Relaxed structures: Pm-3m NiAl(110) on P-3m1 PtSe2(0001)

8 cells of NiAl(110) on 8 of PtSe2(0001), with [1-11] along [5-4-10]; the film is strained by +5.0% and −0.6% in the plane and −0.9% along its normal. The learned potential PET-MAD placed the film on the substrate, for up to three pairs of terminations. DFT then relaxed up to 6 Å on each side of the interface, with the rest of the substrate held and the rest of the film rigid, and the same atoms of each slab alone.

The interface (48 Al, 48 Ni, 24 Pt and 48 Se atoms), relaxed in r2SCAN+rVV10:
168
Lattice="-1.8651 9.6915 0 -9.3257 -3.2305 0 0 0 38.4" pbc="T T F"
Se -7.455 -2.155 6.511
Se -9.32 1.076 6.511
Se -5.59 1.076 6.511
Se -1.86 1.076 6.511
Se -7.455 4.306 6.511
Se -3.725 4.306 6.511
Se -5.59 7.537 6.511
Se -1.86 7.537 6.511
Pt -7.455 -0.001 7.816
Pt -3.725 -0.001 7.816
Pt -9.32 3.23 7.816
Pt -5.59 3.23 7.816
Pt -1.86 3.23 7.816
Pt -11.186 6.46 7.816
Pt -7.455 6.46 7.816
Pt -3.725 6.46 7.816
Se -9.323 -1.078 9.102
Se -5.593 -1.078 9.102
Se -7.458 2.153 9.102
Se -3.728 2.153 9.102
Se -9.323 5.383 9.102
Se -5.593 5.383 9.102
Se -1.863 5.383 9.102
Se -3.728 8.614 9.102
Se -7.461 -2.154 11.802
Se -9.326 1.077 11.802
Se -5.595 1.077 11.802
Se -1.865 1.077 11.802
Se -7.461 4.307 11.802
Se -3.73 4.307 11.802
Se -5.595 7.538 11.802
Se -1.865 7.538 11.802
Pt -7.461 0 13.105
Pt -3.73 0 13.105
Pt 0 0 13.105
Pt -9.326 3.231 13.105
Pt -5.595 3.231 13.105
Pt -1.865 3.231 13.105
Pt -7.461 6.461 13.105
Pt -3.73 6.461 13.105
Se -9.326 -1.077 14.408
Se -5.595 -1.077 14.408
Se -7.461 2.154 14.408
Se -3.73 2.154 14.408
Se -9.326 5.384 14.408
Se -5.595 5.384 14.408
Se -1.865 5.384 14.408
Se -3.73 8.615 14.408
Se -1.807 1.126 16.906
Se -3.705 4.319 16.939
Se -1.842 7.499 16.935
Se -5.612 1.018 16.961
Se -9.319 1.059 17.005
Se -7.482 4.336 16.994
Se -5.662 7.479 16.997
Se -7.407 -2.123 17.069
Pt -9.315 -3.207 18.213
Pt -3.738 -0.03 18.189
Pt -5.58 3.223 18.186
Pt -3.717 6.448 18.245
Pt -7.436 0.013 18.346
Pt -9.342 3.212 18.271
Pt -1.869 3.246 18.26
Pt -7.468 6.423 18.384
Se -3.718 8.648 19.433
Se -3.743 2.082 19.523
Se -7.414 2.208 19.578
Se -9.434 5.332 19.646
Se -5.524 5.325 19.682
Se -1.942 5.401 19.743
Se -9.33 -0.92 19.752
Se -5.553 -1.135 19.887
Al -8.825 -2.159 21.942
Al -4.659 1.96 21.907
Ni -7.243 2.352 21.887
Al -9.759 2.703 21.933
Al -2.561 3.94 21.948
Ni -5.122 4.416 21.933
Ni -10.097 5.159 21.916
Al -3.487 8.789 21.899
Ni -4.293 -0.53 21.974
Al -6.812 -0.047 21.961
Ni -9.341 0.268 21.961
Ni -2.079 1.526 22.017
Al -7.63 4.784 21.955
Ni -2.948 6.369 22.009
Al -5.545 6.814 21.954
Ni -8.134 7.235 22.013
Ni -7.821 -1.098 23.897
Ni -0.573 0.093 23.878
Al -3.159 0.513 23.881
Ni -5.709 0.948 23.88
Al -8.267 1.332 23.9
Al -1.037 2.526 23.92
Ni -3.616 2.936 23.901
Al -6.16 3.362 23.882
Ni -8.707 3.749 23.875
Ni -1.49 4.948 23.901
Al -4.053 5.37 23.902
Ni -6.606 5.8 23.903
Al -9.178 6.172 23.926
Al -1.922 7.386 23.887
Ni -4.494 7.804 23.907
Al -5.239 -1.477 23.952
Al -8.848 -2.107 25.895
Ni -4.159 -0.482 25.909
Al -6.75 -0.079 25.891
Ni -9.319 0.324 25.887
Ni -2.104 1.529 25.896
Al -4.657 1.934 25.892
Ni -7.201 2.342 25.88
Al -9.765 2.747 25.89
Al -2.551 3.956 25.893
Ni -5.101 4.356 25.893
Al -7.67 4.76 25.891
Ni -10.25 5.165 25.894
Ni -3.008 6.386 25.889
Al -5.569 6.783 25.898
Ni -8.14 7.183 25.904
Al -3.471 8.806 25.897
Al -5.226 -1.496 27.884
Ni -7.794 -1.091 27.895
Ni -0.566 0.12 27.895
Al -3.128 0.523 27.884
Ni -5.695 0.928 27.895
Al -8.257 1.331 27.884
Al -1.03 2.542 27.884
Ni -3.597 2.947 27.895
Al -6.159 3.35 27.884
Ni -8.726 3.754 27.895
Ni -1.499 4.966 27.895
Al -4.06 5.369 27.884
Ni -6.628 5.773 27.895
Al -9.19 6.177 27.884
Al -1.962 7.388 27.884
Ni -4.53 7.792 27.895
Ni -4.175 -0.488 29.844
Ni -9.304 0.32 29.844
Ni -2.077 1.531 29.844
Ni -7.206 2.339 29.844
Ni -5.108 4.358 29.844
Ni -10.237 5.166 29.844
Ni -3.009 6.377 29.844
Ni -8.138 7.185 29.844
Al -8.841 -2.103 29.892
Al -6.742 -0.084 29.892
Al -4.644 1.935 29.892
Al -9.773 2.742 29.892
Al -2.546 3.954 29.892
Al -7.675 4.762 29.892
Al -5.577 6.781 29.892
Al -3.478 8.8 29.892
Ni -7.788 -1.094 31.788
Ni -0.56 0.117 31.788
Ni -5.689 0.925 31.788
Ni -3.591 2.944 31.788
Ni -8.72 3.752 31.788
Ni -1.493 4.963 31.788
Ni -6.622 5.771 31.788
Ni -4.524 7.79 31.788
Al -5.224 -1.497 31.911
Al -3.126 0.522 31.911
Al -8.255 1.33 31.911
Al -1.028 2.541 31.911
Al -6.157 3.349 31.911
Al -4.059 5.368 31.911
Al -9.188 6.176 31.911
Al -1.96 7.387 31.911

The strained slab of Pm-3m NiAl(110) alone (48 Al and 48 Ni atoms), relaxed in r2SCAN+rVV10:
96
Lattice="-1.8651 9.6915 0 -9.3257 -3.2305 0 0 0 23.04" pbc="T T F"
Al -8.842 -2.1 6.473
Al -6.743 -0.08 6.473
Al -4.645 1.938 6.473
Al -9.774 2.746 6.473
Al -2.547 3.957 6.473
Al -7.676 4.765 6.473
Al -5.578 6.784 6.473
Al -3.479 8.803 6.473
Ni -4.179 -0.485 6.634
Ni -9.308 0.323 6.634
Ni -2.08 1.534 6.634
Ni -7.21 2.342 6.634
Ni -5.111 4.361 6.634
Ni -10.24 5.169 6.634
Ni -3.013 6.38 6.634
Ni -8.142 7.188 6.634
Al -5.228 -1.494 8.523
Ni -7.792 -1.09 8.543
Ni -0.566 0.121 8.543
Al -3.13 0.525 8.523
Ni -5.694 0.929 8.543
Al -8.259 1.333 8.523
Al -1.032 2.544 8.523
Ni -3.597 2.948 8.543
Al -6.161 3.352 8.523
Ni -8.724 3.756 8.543
Ni -1.499 4.967 8.543
Al -4.062 5.371 8.523
Ni -6.627 5.775 8.544
Al -9.192 6.179 8.523
Al -1.964 7.39 8.522
Ni -4.53 7.793 8.543
Al -8.842 -2.1 10.526
Ni -4.179 -0.485 10.517
Al -6.744 -0.081 10.526
Ni -9.308 0.323 10.517
Ni -2.08 1.534 10.517
Al -4.646 1.938 10.526
Ni -7.211 2.342 10.517
Al -9.775 2.746 10.525
Al -2.547 3.957 10.526
Ni -5.111 4.361 10.517
Al -7.676 4.765 10.526
Ni -10.242 5.169 10.517
Ni -3.012 6.38 10.517
Al -5.578 6.784 10.526
Ni -8.143 7.188 10.517
Al -3.48 8.802 10.526
Al -5.227 -1.495 12.512
Ni -7.795 -1.091 12.523
Ni -0.568 0.121 12.523
Al -3.129 0.524 12.512
Ni -5.697 0.929 12.523
Al -8.258 1.332 12.512
Al -1.031 2.543 12.512
Ni -3.599 2.948 12.523
Al -6.16 3.351 12.512
Ni -8.728 3.755 12.523
Ni -1.5 4.967 12.523
Al -4.062 5.37 12.512
Ni -6.629 5.774 12.523
Al -9.191 6.178 12.512
Al -1.963 7.389 12.512
Ni -4.531 7.793 12.523
Al -8.842 -2.102 14.52
Ni -4.176 -0.487 14.472
Al -6.744 -0.083 14.52
Ni -9.305 0.321 14.472
Ni -2.078 1.532 14.472
Al -4.646 1.936 14.52
Ni -7.207 2.34 14.472
Al -9.775 2.743 14.52
Al -2.547 3.955 14.52
Ni -5.109 4.359 14.472
Al -7.676 4.762 14.52
Ni -10.238 5.167 14.472
Ni -3.011 6.378 14.472
Al -5.578 6.781 14.52
Ni -8.14 7.186 14.472
Al -3.48 8.8 14.52
Ni -7.789 -1.093 16.416
Ni -0.562 0.118 16.416
Ni -5.691 0.926 16.416
Ni -3.592 2.945 16.416
Ni -8.722 3.752 16.416
Ni -1.494 4.964 16.416
Ni -6.623 5.771 16.416
Ni -4.525 7.791 16.416
Al -5.226 -1.496 16.539
Al -3.127 0.523 16.539
Al -8.256 1.331 16.539
Al -1.029 2.542 16.539
Al -6.158 3.35 16.539
Al -4.06 5.369 16.539
Al -9.189 6.177 16.539
Al -1.962 7.388 16.539
